Relaxed structures: amorphous SiO2/HfO2 with an oxide layer of 75% Al and 25% Ra

Each slab has the added oxide between SiO2 below and HfO2 above. Learned potentials melted, quenched and relaxed it. DFT then relaxed only its middle, for up to 12 steps.

A slab (Al6Hf24O107Ra2Si24), relaxed in r2SCAN:
163
Lattice="10.5 0 0 0 10.5 0 0 0 29" pbc="T T F"
O 4.413 2.258 5.297
O 3.94 5.146 5.347
O 2.058 3.404 5.486
O 4.41 7.723 5.601
O 5.436 10.142 5.688
O 2.868 0.084 5.757
Si 3.628 3.621 5.83
O 1.858 6.798 5.756
O 9.622 7.086 5.805
Si 4.308 0.776 6.045
O 0.536 1.276 5.994
O 7.02 7.79 5.962
Si 3.434 6.524 6.083
O 0.703 9.109 6.175
O 10.113 3.799 6.326
Si 5.616 8.594 6.252
Si 0.883 2.815 6.415
O 7.891 5.193 6.435
Si 0.564 7.515 6.433
Si 1.424 10.497 6.494
Si 8.194 6.815 6.556
O 8.135 2.381 7.147
Si 8.693 3.921 7.099
O 3.928 3.719 7.419
O 4.317 1.161 7.637
O 3.536 6.479 7.692
O 1.507 2.741 7.931
O 5.439 8.671 7.869
O 0.491 7.145 8.029
O 1.609 0.13 8.116
O 8.406 7.182 8.137
O 6.822 0.281 8.165
Si 7.302 1.797 8.431
Si 4.563 2.6 8.374
O 6.127 2.892 8.472
O 8.848 4.271 8.66
Si 1.221 1.483 8.918
Si 6.03 9.64 9.019
Si 9.74 7.282 9.075
Si 3.573 6.435 9.289
O 10.205 1.565 9.461
O 9.762 8.73 9.777
O 4.126 2.542 9.903
O 3.016 5.033 9.913
O 5.114 6.553 9.854
O 7.842 1.943 9.969
O 2.642 7.556 10.044
O 7.185 9.023 9.987
O 4.819 10.037 10.016
Si 8.808 4.79 10.143
O 9.688 6.158 10.242
O 1.94 1.401 10.354
O 7.275 5.061 10.48
Si 9.287 1.948 10.767
Si 8.576 9.203 10.772
O 9.512 3.638 11.008
Si 5.961 5.793 11.03
Si 3.184 2.047 11.105
O 8.969 0.207 11.314
Si 3.379 4.787 11.489
Si 4.555 10.008 11.628
O 4.987 4.661 11.674
Si 2.54 7.627 11.677
O 3.841 0.92 12.036
O 2.771 3.367 11.968
O 3.597 8.783 12.104
O 6.439 6.762 12.2
O 8.649 8.403 12.162
O 2.913 6.138 12.273
O 1.077 7.932 12.295
O 5.946 9.959 12.386
O 9.77 1.99 12.514
Al 9.419 0.348 13.063
Hf 8.016 6.928 13.343
O 8.562 4.839 13.359
Al 9.841 3.537 13.481
O 0.158 9.927 13.725
Si 0.588 8.395 13.792
Al 6.606 9.891 13.929
O 0.811 4.094 14.146
O 8.057 0.39 14.162
O 9.888 7.417 14.438
O 7.015 8.296 14.454
Al 7.615 4.268 14.803
O 1.83 8.267 14.802
O 8.735 2.908 14.928
O 7.131 5.891 15.079
O 5.775 0.376 15.157
Al 1.951 4.636 15.312
O 3.619 5.637 15.348
O 6.284 3.323 15.633
Hf 7.451 1.545 15.777
O 4.831 8.465 15.94
Hf 2.99 7.418 16.102
Hf 6.49 7.353 16.237
O 2.81 3.44 16.291
O 1.24 5.96 16.265
Al 4.646 10.258 16.336
Hf 4.619 4.175 16.584
Hf 9.913 6.837 16.566
O 8.168 7.991 16.898
O 3.073 9.852 17.001
O 8.284 1.093 17.425
O 8.862 5.389 17.421
O 5.473 5.921 17.38
O 5.244 0.696 17.73
O 0.241 7.756 18.033
O 3.123 7.197 18.053
O 4.534 3.496 18.428
O 5.371 8.383 18.939
Hf 3.709 9.595 18.854
Ra 1.816 2.887 19.118
O 9.764 3.26 19.143
O 7.133 3.187 19.328
Hf 8.56 4.81 19.287
Hf 4.971 6.503 19.318
Hf 8.633 1.655 19.381
Hf 5.417 1.919 19.392
Ra 8.397 8.708 19.411
Hf 1.554 7.083 19.471
O 2.189 8.879 19.748
O 3.619 0.831 19.873
O 6.832 5.918 19.913
O 10.069 0.479 19.977
O 6.877 0.604 19.989
O 3.173 5.785 20.022
O 10.265 5.889 19.969
O 1.527 1.935 21.627
O 5.029 1.933 21.625
O 8.529 1.933 21.625
O 1.528 7.186 21.635
O 5.027 7.184 21.629
O 8.533 7.182 21.632
O 1.53 4.66 21.827
O 5.029 4.659 21.826
O 8.531 4.657 21.825
O 1.53 9.908 21.824
O 5.03 9.907 21.822
O 8.534 9.906 21.825
Hf 3.28 0.522 22.11
Hf 6.783 0.52 22.109
Hf 10.281 0.522 22.111
Hf 3.279 5.774 22.118
Hf 6.781 5.771 22.116
Hf 10.28 5.774 22.119
Hf 1.529 3.186 23.213
Hf 5.029 3.184 23.211
Hf 8.53 3.184 23.211
Hf 1.53 8.438 23.217
Hf 5.031 8.437 23.213
Hf 8.532 8.436 23.215
O 3.282 1.891 23.581
O 6.78 1.892 23.579
O 10.277 1.89 23.584
O 3.279 4.332 23.641
O 6.78 4.332 23.639
O 10.28 4.331 23.641
O 3.285 7.142 23.589
O 6.778 7.143 23.584
O 10.278 7.141 23.593
O 3.279 9.584 23.637
O 6.782 9.584 23.636
O 10.283 9.583 23.64

A slab (Al6Hf24O107Ra2Si24), relaxed in r2SCAN:
163
Lattice="10.5 0 0 0 10.5 0 0 0 29" pbc="T T F"
O 0.461 9.756 5.247
O 0.655 1.933 5.352
O 9.621 7.134 5.442
O 3.019 0.403 5.68
O 9.746 4.379 5.746
Si 1.363 0.512 5.856
Si 9.87 8.713 5.941
O 8.379 9.39 5.931
Si 10.28 2.947 6.337
Si 9.252 5.818 6.39
O 5.738 10.232 6.36
Si 4.124 10.233 6.737
O 7.651 5.815 6.795
O 3.642 8.702 6.798
O 8.962 2.128 6.875
O 4.944 6.432 6.874
Si 7.14 9.61 6.988
O 2.16 6.698 7.336
O 0.056 8.493 7.393
O 1.25 0.537 7.473
Si 3.674 7.267 7.509
Si 6.43 6.566 7.588
O 0.745 3.134 7.653
O 10.139 5.967 7.746
O 6.796 8.162 7.651
Si 0.728 7.141 7.989
O 7.773 0.113 8.101
O 4.055 0.388 8.231
Si 8.644 1.46 8.327
Si 0.999 1.764 8.509
O 6.143 5.999 9.11
O 3.961 7.389 9.104
O 10.052 1.375 9.163
O 7.627 2.279 9.264
O 2.316 1.954 9.436
Si 3.832 1.333 9.53
O 0.817 7.339 9.549
O 5.016 2.484 9.584
Si 4.927 6.5 10.098
Si 6.493 2.773 10.266
O 7.09 4.269 10.601
O 3.936 5.355 10.687
O 9.201 6.18 10.832
O 3.864 0.444 10.89
Si 10.402 7.356 10.864
O 9.688 8.787 11.084
Si 8.425 4.829 11.323
O 9.582 3.689 11.436
O 1.622 4.419 11.443
O 5.6 7.084 11.44
O 6.34 2.112 11.762
Si 3.175 4.593 11.868
O 1.068 7.241 11.95
O 7.295 8.955 11.989
O 3.99 3.263 12.156
Si 0.41 3.789 12.362
Si 3.849 10.42 12.417
Si 8.845 8.974 12.468
Si 6.035 8.165 12.591
O 4.75 9.129 12.637
Si 5.197 2.473 12.873
O 7.901 5.045 12.879
O 2.373 9.916 12.92
O 0.873 2.598 13.231
O 2.975 5.369 13.35
Al 1.428 6.349 13.289
O 9.124 10.332 13.253
O 4.468 1.106 13.384
O 9.189 7.638 13.364
O 0.078 5.186 13.484
Al 8.94 6.056 13.957
O 5.79 3.314 14.114
O 6.389 7.626 14.079
Al 7.447 3.932 14.324
Si 2.176 9.128 14.317
O 2.294 7.453 14.421
Al 8.302 0.731 14.472
O 8.311 2.454 14.452
O 0.753 9.458 14.985
O 6.866 10.338 14.971
Al 3.235 5.856 15.125
O 8.295 5.171 15.335
O 3.334 9.643 15.295
Ra 0.266 3.105 15.648
Hf 6.975 8.568 15.841
O 4.743 5.689 15.868
O 9.308 0.447 15.993
O 9.002 8.331 15.95
O 1.928 5.344 16.142
Si 10.081 9.492 16.079
Ra 5.125 1.385 16.416
Al 3.616 8.776 16.741
O 5.217 8.202 16.773
O 0.222 9.668 17.601
O 7.127 9.862 17.638
O 7.342 2.128 17.748
O 2.833 2.201 17.743
Hf 5.213 6.182 17.732
O 7.199 7.217 17.717
O 3.022 7.449 17.734
O 10.283 4.564 17.846
O 3.33 10.033 17.906
O 10.412 7.027 18.018
Hf 8.625 0.657 18.14
O 10.448 1.761 18.058
Hf 1.625 5.823 18.137
O 6.646 4.809 18.255
Hf 8.655 5.839 18.302
Hf 1.671 0.643 18.396
O 3.728 4.948 18.462
Hf 6.882 8.629 19.347
Hf 7.004 3.18 19.413
Hf 3.29 3.25 19.406
Hf 10.359 3.272 19.474
Hf 10.474 8.423 19.471
O 8.777 9.655 19.547
O 1.554 4.394 19.616
Hf 3.512 8.63 19.555
O 5.143 7.137 19.685
O 5.223 9.647 19.737
O 5.139 2.434 19.753
O 8.671 4.415 19.759
O 1.636 9.678 19.794
O 8.636 1.853 19.918
O 1.692 7.117 19.919
O 8.653 7.116 19.906
O 1.675 1.882 19.989
O 3.409 3.047 21.575
O 6.911 3.048 21.575
O 10.412 3.046 21.578
O 3.412 8.297 21.573
O 6.914 8.299 21.572
O 10.414 8.299 21.571
O 3.411 0.52 21.768
O 6.913 0.522 21.77
O 10.411 0.519 21.771
O 3.412 5.771 21.771
O 6.909 5.77 21.77
O 10.409 5.771 21.772
Hf 1.661 1.634 22.059
Hf 5.162 1.635 22.057
Hf 8.663 1.636 22.061
Hf 1.66 6.884 22.055
Hf 5.161 6.886 22.056
Hf 8.659 6.884 22.058
Hf 3.41 4.298 23.16
Hf 6.909 4.298 23.16
Hf 10.41 4.298 23.162
Hf 3.411 9.549 23.157
Hf 6.912 9.549 23.157
Hf 10.411 9.546 23.159
O 1.661 3.003 23.532
O 5.16 3.002 23.53
O 8.662 3.004 23.532
O 1.66 8.253 23.526
O 5.163 8.254 23.528
O 8.661 8.253 23.529
O 1.662 0.194 23.585
O 5.16 0.194 23.582
O 8.66 0.195 23.587
O 1.66 5.444 23.583
O 5.16 5.444 23.584
O 8.657 5.444 23.586

A slab (Al6Hf24O107Ra2Si24), relaxed in r2SCAN:
163
Lattice="10.5 0 0 0 10.5 0 0 0 29" pbc="T T F"
O 3.448 8.718 5.23
O 0.634 7.739 5.384
O 6.03 9.548 5.359
O 8.596 8.468 5.718
O 4.009 0.845 5.826
Si 4.506 9.771 5.941
O 7.993 0.663 5.991
Si 2.166 7.961 5.956
O 9.42 3.087 6.109
Si 7.485 9.611 6.132
O 9.349 5.873 6.201
O 2.666 6.396 6.182
O 3.148 3.468 6.293
Si 9.773 7.464 6.274
O 10.472 0.589 6.375
Si 9.185 1.55 6.669
Si 3.411 1.947 6.889
Si 9.834 4.478 6.915
Si 2.521 4.906 6.89
O 0.948 4.583 7.064
O 1.863 9.152 7.07
Si 1.078 0.036 7.431
O 2.069 1.305 7.547
O 4.611 9.432 7.539
O 7.209 9.273 7.695
O 10.144 7.732 7.851
O 4.399 2.02 8.186
O 3.348 5.159 8.247
O 8.902 1.745 8.269
O 9.188 4.302 8.403
Si 5.838 8.989 8.493
O 0.243 10.16 8.771
O 5.655 7.423 8.882
O 5.87 4.805 9.095
Si 4.715 5.966 9.057
Si 10.18 8.684 9.21
Si 9.085 2.978 9.296
Si 4.028 2.314 9.771
O 5.9 9.596 9.969
O 8.87 9.178 10.057
O 10.374 2.717 10.207
O 7.822 3.245 10.234
O 3.074 3.553 10.213
O 0.509 7.801 10.274
O 3.293 1.027 10.421
Si 6.37 3.891 10.361
O 5.422 2.598 10.529
O 4.028 6.048 10.525
O 1.483 5.524 10.859
Si 2.947 4.919 11.088
Si 6.221 9.008 11.449
Si 0.634 6.742 11.498
Si 8.877 9.838 11.562
O 9.579 0.775 11.743
O 6.327 4.816 11.68
Si 2.537 0.857 11.833
Si 10.336 2.219 11.756
O 6.671 7.45 11.751
O 1.957 9.843 11.835
O 7.332 10.024 12.009
O 1.39 1.931 12.176
O 9.844 6.095 12.17
O 4.873 9.227 12.268
O 9.468 8.719 12.54
Si 6.479 6.095 12.633
O 9.673 3.324 12.682
O 3.185 4.686 12.656
O 1.496 7.443 12.742
O 3.591 0.894 13.104
Si 1.803 8.968 13.19
Al 9.368 4.904 13.308
Si 4.351 10.002 13.55
O 7.671 5.615 13.72
O 5.249 6.254 13.719
Al 3.69 5.364 14.134
O 3.171 9.004 14.095
Al 9.772 8.791 14.204
O 0.775 9.715 14.194
O 5.341 10.32 14.738
O 10.216 4.883 14.958
O 8.567 2.509 15.12
O 8.64 9.678 15.224
O 4.618 4.445 15.342
O 2.453 5.742 15.421
O 10.331 7.632 15.445
Hf 6.372 5.738 15.618
Al 8.574 0.934 15.762
Al 0.754 6.147 15.761
Al 9.212 3.793 15.985
O 6.385 7.619 15.953
Ra 2.386 0.715 16.054
Hf 6.09 9.545 16.413
O 8.112 5.12 16.534
O 7.158 0.68 16.758
O 9.993 0.697 16.799
Hf 9.841 9.162 16.991
O 1.74 3.242 17.096
Hf 3.48 4.41 17.058
O 4.31 9.626 17.317
O 5.565 5.323 17.445
O 0.637 6.081 17.622
O 1.181 9.232 17.59
O 4.33 2.701 17.71
O 9.551 3.534 17.737
O 8.776 7.564 17.769
Hf 9.168 5.571 18.265
O 6.557 9.298 18.517
O 3.422 5.857 18.595
Hf 0.736 2.933 18.843
O 9.298 9.649 18.994
Ra 7.789 1.532 19.15
O 2.788 0.49 19.273
Hf 5.465 5.83 19.313
O 7.556 6.153 19.31
Hf 4.349 9.477 19.262
Hf 7.886 8.276 19.428
O 2.443 3.649 19.549
Hf 1.672 6.375 19.496
Hf 1.059 9.699 19.509
Hf 3.932 2.334 19.566
O 2.659 8.236 19.594
O 0.242 1.136 19.845
O -0.001 4.66 19.808
O 5.231 0.744 20.033
O 0.154 7.709 20.028
O 5.344 7.743 20.035
O 5.22 4.022 20.052
O 1.451 2.53 21.674
O 6.701 2.52 21.675
O 1.453 6.018 21.668
O 6.702 6.022 21.672
O 1.453 9.521 21.673
O 6.703 9.516 21.674
O 4.176 2.519 21.867
O 9.424 2.524 21.865
O 4.177 6.019 21.864
O 9.427 6.022 21.861
O 4.177 9.518 21.865
O 9.429 9.524 21.867
Hf 0.041 0.775 22.157
Hf 5.292 0.769 22.158
Hf 0.044 4.273 22.155
Hf 5.292 4.271 22.157
Hf 0.044 7.771 22.152
Hf 5.295 7.769 22.158
Hf 2.707 2.521 23.256
Hf 7.957 2.521 23.258
Hf 2.708 6.019 23.253
Hf 7.96 6.02 23.255
Hf 2.708 9.518 23.255
Hf 7.959 9.519 23.256
O 1.415 0.776 23.627
O 6.664 0.77 23.628
O 1.416 4.277 23.63
O 6.667 4.273 23.628
O 1.417 7.77 23.624
O 6.667 7.771 23.631
O 3.855 0.767 23.68
O 9.105 0.772 23.683
O 3.857 4.269 23.681
O 9.108 4.271 23.68
O 3.857 7.769 23.681
O 9.109 7.769 23.677

A slab (Al6Hf24O107Ra2Si24), relaxed in r2SCAN:
163
Lattice="10.5 0 0 0 10.5 0 0 0 29" pbc="T T F"
O 6.463 9.793 5.434
O 0.962 0.732 5.488
O 8.982 10.395 5.495
O 3.79 0.089 5.716
O 9.45 2.54 5.736
O 8.366 7.775 5.672
O 7.145 3.904 5.815
O 9.337 5.275 6.045
Si 7.912 9.303 6.013
Si 9.97 1.032 6.095
O 4.889 5.607 6.118
O 4.597 8.189 6.162
Si 5.062 9.721 6.272
Si 2.286 0.317 6.352
O 4.737 3.018 6.358
Si 8.681 3.822 6.383
Si 5.747 4.28 6.55
Si 9.066 6.73 6.727
Si 4.341 6.861 7.023
O 0.046 7.358 7.057
O 1.889 9.407 7.063
O 2.49 1.681 7.225
O 2.732 6.909 7.368
Si 3.699 2.698 7.548
Si 1.471 7.931 7.621
O 7.829 9.237 7.647
O 9.979 0.842 7.711
O 5.452 10.163 7.811
O 8.748 3.639 8.003
O 8.011 6.479 7.987
O 3.157 4.156 8.088
O 6.177 4.528 8.101
O 5.326 6.929 8.333
O 0.675 4.201 8.727
Si 6.609 5.971 8.707
Si 6.807 9.943 8.701
O 4.516 2.015 8.767
O 7.681 0.714 9.206
Si 9.317 0.799 9.173
O 1.238 8.181 9.188
Si 9.748 3.658 9.28
Si 2.183 4.19 9.38
O 9.774 2.16 9.905
O 9.898 10.024 9.918
O 6.054 9.25 9.994
Si 3.829 1.791 10.225
O 2.487 2.761 10.202
O 3.72 0.176 10.347
O 2.541 5.481 10.265
O 6.838 5.886 10.267
O 3.604 7.987 10.394
Si 0.388 8.834 10.372
O 9.387 4.56 10.573
Si 4.533 9.291 10.679
O 9.894 7.647 10.864
Si 3.211 6.619 11.243
O 1.329 9.434 11.531
O 4.627 2.255 11.606
Al 6.298 6.527 11.743
O 4.623 6.162 11.855
Si 9.413 4.434 12.178
Si 9.179 7.505 12.296
O 7.576 7.613 12.253
O 4.843 9.223 12.251
O 2.139 6.782 12.454
O 7.873 3.983 12.626
O 10.487 3.37 12.757
O 9.587 5.951 12.807
Si 4.388 2.435 13.193
O 9.801 8.707 13.229
Al 0.968 9.444 13.194
O 2.877 3.034 13.506
Al 1.143 2.413 13.644
O 6.395 5.942 13.639
Al 5.115 9.719 13.819
O 1.384 0.61 13.908
O 5.566 3.406 13.867
Si 6.912 4.363 13.857
O 4.612 0.968 13.991
Al 1.736 6.78 14.127
O 6.505 8.818 14.426
O 1.501 8.461 14.58
Si 6.79 7.244 14.677
O 0.719 5.607 15.074
O 3.159 6.211 15.097
O 8.306 7.004 15.074
O 3.998 9.203 15.111
O 7.709 4.326 15.256
O 0.862 2.851 15.356
Hf 2.922 0.52 15.613
Hf 2.529 4.238 15.742
Al 4.024 7.568 15.777
O 3.437 2.4 15.94
Hf 9.407 5.514 15.93
O 5.724 6.898 15.934
Ra 9.656 9.33 15.881
Ra 5.897 2.498 16.829
O 1.525 0.624 17
O 4.142 0.18 17.341
O 9.213 1.16 17.286
Hf 0.355 2.366 17.32
O 9.435 4.017 17.348
O 4.016 4.617 17.28
O 9.381 6.939 17.341
O 1.552 4.125 17.41
O 3.95 7.693 17.545
O 7.702 9.333 17.761
Hf 5.384 5.997 17.979
Hf 5.626 9.468 18.176
O 6.771 4.612 18.328
O 6.441 0.7 18.795
O 6.438 7.516 18.795
Hf 8.396 0.51 19.004
Hf 2.781 0.651 19.017
O 1.508 2.264 19.033
Hf 8.46 7.702 18.968
Hf 2.778 4.153 19.07
Hf 8.515 4.208 19.127
O 1.793 9.379 19.106
O 1.759 5.962 19.228
Hf 2.696 7.649 19.237
O 4.008 2.425 19.507
O 9.223 2.376 19.584
O 4.274 5.839 19.611
O 9.417 9.358 19.616
O 9.266 5.912 19.67
O 4.343 9.38 19.658
O 8.22 0.642 21.249
O 8.22 4.138 21.249
O 8.222 7.636 21.246
O 2.967 0.636 21.263
O 2.968 4.125 21.27
O 2.97 7.624 21.262
O 5.49 0.638 21.447
O 5.494 7.634 21.443
O 0.245 0.638 21.458
O 0.245 4.136 21.462
O 5.492 4.136 21.452
O 0.248 7.638 21.453
Hf 4.373 2.386 21.748
Hf 9.629 2.388 21.741
Hf 4.375 5.884 21.748
Hf 9.631 5.888 21.737
Hf 4.377 9.384 21.74
Hf 9.632 9.388 21.738
Hf 1.713 0.634 22.849
Hf 6.961 0.638 22.831
Hf 6.964 4.138 22.834
Hf 1.712 7.633 22.847
Hf 6.963 7.637 22.829
Hf 1.711 4.133 22.854
O 3.004 2.378 23.227
O 8.251 2.392 23.206
O 3.003 5.882 23.222
O 8.252 5.892 23.201
O 3.004 9.379 23.211
O 8.251 9.388 23.199
O 0.56 2.385 23.278
O 5.812 2.388 23.268
O 0.56 5.888 23.274
O 5.813 5.891 23.268
O 0.561 9.385 23.275
O 5.812 9.388 23.261

A slab (Al6Hf24O107Ra2Si24), relaxed in r2SCAN:
163
Lattice="10.5 0 0 0 10.5 0 0 0 29" pbc="T T F"
O 3.967 4.629 5.184
O 3.258 1.998 5.419
O 1.226 3.705 5.475
O 4.621 7.228 5.517
Si 2.859 3.557 5.779
O 6.643 5.344 5.847
Si 5.016 5.669 5.931
O 9.648 1.973 6.248
O 9.304 4.615 6.227
O 6.356 9.007 6.181
O 3.869 9.921 6.236
O 8.404 7.239 6.285
O 8.76 9.915 6.409
Si 10.417 3.417 6.458
Si 4.815 8.59 6.451
Si 8.084 5.656 6.612
Si 3.644 0.997 6.666
Si 7.81 8.662 6.814
Si 8.967 0.831 7.196
O 5.014 1.647 7.255
O 2.965 3.715 7.391
O 4.716 5.544 7.509
O 2.458 1.23 7.808
O 7.546 1.38 7.755
O 0.539 3.223 7.977
O 4.599 8.04 7.98
O 8.011 5.58 8.24
O 2.336 6.853 8.164
Si 2.073 2.758 8.343
Si 6.07 1.26 8.402
Si 3.93 6.607 8.407
O 7.625 8.585 8.447
O 9.85 0.458 8.491
O 5.637 10.237 8.77
O 10.43 6.488 8.964
O 0.984 8.976 9.056
Si 1.236 7.37 9.242
Si 9.039 5.855 9.478
Si 6.545 9.13 9.512
O 5.945 2.181 9.736
Si 0.248 10.278 9.67
O 2.249 3.084 9.89
O 4.018 6.003 9.917
O 1.382 0.734 10.318
O 5.659 8.049 10.309
O 9.492 4.618 10.38
O 8.264 6.906 10.446
O 7.284 9.987 10.696
O 1.779 7.009 10.755
Si 1.443 2.2 11.013
O 9.896 9.828 10.991
Si 6.234 2.6 11.279
O 10.437 2.605 11.326
Si 3.13 6.248 11.259
O 7.73 3.126 11.43
Si 9.231 3.717 11.743
O 5.005 3.507 11.843
Si 5.395 7.945 11.911
Si 8.167 6.841 12.046
O 2.861 4.916 12.147
O 4.001 7.232 12.216
Si 6.701 10.354 12.159
O 6.19 1.341 12.308
O 2.499 2.315 12.253
O 6.686 7.23 12.549
O 5.424 9.447 12.504
Si 9.617 9.452 12.511
Si 3.564 3.511 12.615
O 8.418 5.346 12.55
O 9.277 7.874 12.645
O 8.102 10.11 13.061
O 9.547 3.525 13.374
O 0.045 9.981 13.685
O 3.744 3.324 14.234
Al 8.559 4.921 14.314
O 10.191 5.564 14.691
O 0.786 1.974 14.94
Al 0.038 3.672 14.923
Al 8.058 9.678 14.854
O 7.271 5.855 15.003
O 6.469 9.235 15.115
Al 0.109 0.374 15.212
O 8.934 8.237 15.624
Hf 2.612 2.459 15.695
O 8.916 3.706 15.72
O 8.909 0.344 15.81
O 1.776 7.286 15.773
O 4.775 6.918 15.881
O 1.424 4.099 16.047
Hf 6.668 7.48 16.038
Hf 10.453 6.9 16.112
O 3.016 0.631 16.154
Ra 5.45 4.378 16.464
Al 3.246 7.067 16.635
O 0.65 10.043 16.671
Al 9.035 3.955 17.433
Hf 9.207 9.515 17.541
O 10.138 5.444 17.648
O 3.049 2.957 17.734
O 6.936 6.346 17.671
O 3.116 5.751 17.846
O 7.32 8.827 17.836
Hf 2.446 10.114 17.758
O 3.264 8.293 17.921
O 7.42 3.529 17.971
O 10.295 7.917 18.015
O 10.381 2.978 18.064
Hf 1.531 4.367 18.194
O 4.069 0.461 18.7
O 9.211 0.379 18.931
O 1.573 0.733 19.196
Ra 6.562 0.379 19.493
Hf 6.856 7.234 19.452
Hf 3.342 2.005 19.602
Hf 3.224 7.056 19.637
Hf 10.337 1.798 19.679
O 5.551 5.588 19.689
O 1.416 5.729 19.685
Hf 10.136 6.761 19.685
Hf 6.938 4.184 19.766
O 8.388 5.652 19.813
O 5.17 2.878 20.087
O 1.618 3.12 20.064
O 5.095 8.174 20.097
O 8.624 2.895 20.242
O 1.693 8.188 20.166
O 8.623 8.191 20.165
O 3.376 1.693 21.8
O 6.873 1.695 21.798
O 10.372 1.693 21.795
O 3.376 6.943 21.798
O 6.869 6.944 21.8
O 10.374 6.942 21.796
O 3.377 4.22 21.991
O 6.871 4.221 21.992
O 10.376 4.218 21.99
O 3.377 9.47 21.991
O 6.872 9.472 21.99
O 10.374 9.47 21.99
Hf 1.626 3.104 22.278
Hf 5.124 3.103 22.282
Hf 8.623 3.104 22.28
Hf 1.624 8.355 22.277
Hf 5.125 8.353 22.281
Hf 8.623 8.355 22.279
Hf 3.377 0.439 23.382
Hf 6.875 0.44 23.382
Hf 10.375 0.442 23.38
Hf 3.376 5.69 23.382
Hf 6.873 5.689 23.384
Hf 10.375 5.69 23.379
O 1.621 6.984 23.749
O 8.626 6.981 23.75
O 1.62 1.735 23.752
O 5.128 1.734 23.758
O 8.626 1.734 23.755
O 1.627 4.542 23.805
O 5.122 4.539 23.813
O 8.624 4.54 23.806
O 5.124 6.983 23.756
O 1.627 9.794 23.803
O 5.125 9.791 23.809
O 8.623 9.792 23.806

A slab (Al6Hf24O107Ra2Si24), relaxed in r2SCAN:
163
Lattice="10.5 0 0 0 10.5 0 0 0 29" pbc="T T F"
O 2.502 4.258 5.209
O 5.231 5.897 5.431
O 10.445 3.09 5.627
Si 3.899 4.96 5.858
O 7.493 2.953 6.052
O 7.966 6.501 6.087
Si 1.437 3.488 6.222
O 4.702 3.563 6.186
Si 9.06 3.06 6.567
Si 6.396 6.218 6.575
O 0.376 6.528 6.6
O 3.147 6.063 6.831
O 2.119 2.193 6.886
Si 6.14 3.351 6.935
Si 9.309 6.097 6.97
O 9.16 4.525 7.212
O 5.918 7.503 7.43
O 6.425 4.864 7.512
Si 1.668 5.991 7.521
O 9.197 1.808 7.601
O 1.319 4.409 7.581
O 5.834 2.175 8.004
O 5.696 10.062 8.169
O 3.481 0.656 8.25
Si 2.323 1.757 8.438
O 9.209 6.753 8.419
Si 6.169 8.598 8.59
Si 5.029 0.92 8.669
O 7.749 8.847 8.781
O 0.892 1.212 8.96
O 1.892 6.64 9.001
Si 9.854 1.72 9.083
O 3.007 2.913 9.402
O 9.182 0.37 9.761
Si 8.846 6.671 9.967
O 5.478 8.18 9.975
O 9.8 2.945 10.132
O 5.381 4.095 10.084
O 7.294 6.13 10.126
O 5.085 1.477 10.192
Si 8.438 9.483 10.152
O 2.943 8.405 10.308
Si 4.287 2.933 10.42
Si 2.232 6.968 10.536
O 9.745 5.507 10.639
O 9.226 8.114 10.615
Si 6.55 4.9 10.892
Si 4.351 8.643 11.014
O 3.292 5.805 11.051
Si 9.362 4.064 11.244
O 7.74 3.913 11.394
O 7.462 9.819 11.387
O 4.393 10.074 11.649
O 1.196 7.205 11.752
O 3.898 2.679 11.957
O 5.772 5.438 12.197
O 4.442 7.641 12.345
Al 4.703 1.147 12.367
Si 4.269 6.006 12.351
O 10.016 3.995 12.709
O 6.392 1.271 12.774
Si 7.025 10.261 12.913
Si 1.21 8.064 13.173
O 2.474 9.048 13.258
O 10.428 9.054 13.322
O 6.014 9.227 13.589
O 3.681 5.405 13.686
Al 4.223 9.133 13.714
O 4.054 0.536 13.933
Ra 1.253 0.925 13.94
O 8.252 10.461 13.935
O 1.613 3.838 14.186
Si 10.482 3.94 14.317
O 1.151 7.048 14.414
Al 9.371 9.377 14.674
O 9.91 2.565 14.848
Si 3.053 4.361 14.753
Ra 7.394 2.655 14.979
O 4.043 3.108 15.008
O 4.072 8.018 15.106
O 9.914 5.108 15.31
Al 4.19 1.412 15.448
O 9.034 7.771 15.439
Al 0.043 6.713 15.649
O 9.974 10.325 15.988
O 2.761 5.199 16.085
O 6.26 6.327 16.081
Si 5.062 7.494 16.192
O 2.83 0.766 16.271
O 5.641 1.104 16.349
Al 7.647 7.708 16.509
O 6.15 8.696 16.542
O 0.527 6.612 17.398
O 4.386 6.944 17.608
O 7.998 1.222 17.751
O 8.036 6.576 17.836
O 8.118 9.103 17.784
Hf 6.317 10.473 17.818
Hf 9.735 0.082 17.937
O 0.832 1.342 17.925
O 7.873 4.062 17.864
O 0.967 9.251 17.931
Hf 2.485 0.093 18.047
O 0.9 4.135 18.021
O 4.477 4.244 17.975
Hf 2.627 5.29 18.023
Hf 6.207 5.377 18.146
O 4.367 9.717 18.131
Hf 9.652 5.249 18.241
O 5.981 1.572 19.225
O 2.867 1.623 19.346
Hf 7.889 2.583 19.345
O 2.603 6.836 19.343
Hf 0.892 2.66 19.419
Hf 0.889 7.947 19.409
Hf 4.385 8.153 19.398
Hf 4.447 2.864 19.492
O 6.129 6.809 19.516
Hf 7.989 7.96 19.491
O 9.614 1.568 19.649
O 9.729 6.706 19.678
O 6.287 9.309 19.804
O 9.655 9.297 19.848
O 9.623 4.046 19.867
O 2.686 4.109 19.87
O 6.225 4.091 19.88
O 2.625 9.293 19.927
O 0.926 2.921 21.535
O 4.423 2.921 21.535
O 7.926 2.924 21.534
O 0.927 8.172 21.537
O 4.425 8.172 21.538
O 7.929 8.173 21.537
O 0.93 0.197 21.731
O 4.429 0.197 21.731
O 7.93 0.199 21.728
O 0.932 5.449 21.732
O 4.43 5.448 21.731
O 7.931 5.45 21.729
Hf 2.68 4.333 22.021
Hf 6.18 4.335 22.019
Hf 9.68 4.335 22.019
Hf 2.679 9.584 22.023
Hf 6.179 9.585 22.02
Hf 9.679 9.585 22.021
Hf 0.93 1.67 23.119
Hf 4.431 1.671 23.119
Hf 7.931 1.671 23.117
Hf 0.932 6.92 23.121
Hf 4.432 6.918 23.121
Hf 7.932 6.92 23.12
O 2.681 0.522 23.545
O 6.182 0.523 23.544
O 9.68 0.523 23.545
O 2.676 2.963 23.494
O 6.177 2.965 23.49
O 9.677 2.965 23.49
O 2.683 5.771 23.546
O 6.183 5.773 23.545
O 9.681 5.773 23.545
O 2.677 8.213 23.496
O 6.178 8.214 23.493
O 9.68 8.214 23.494
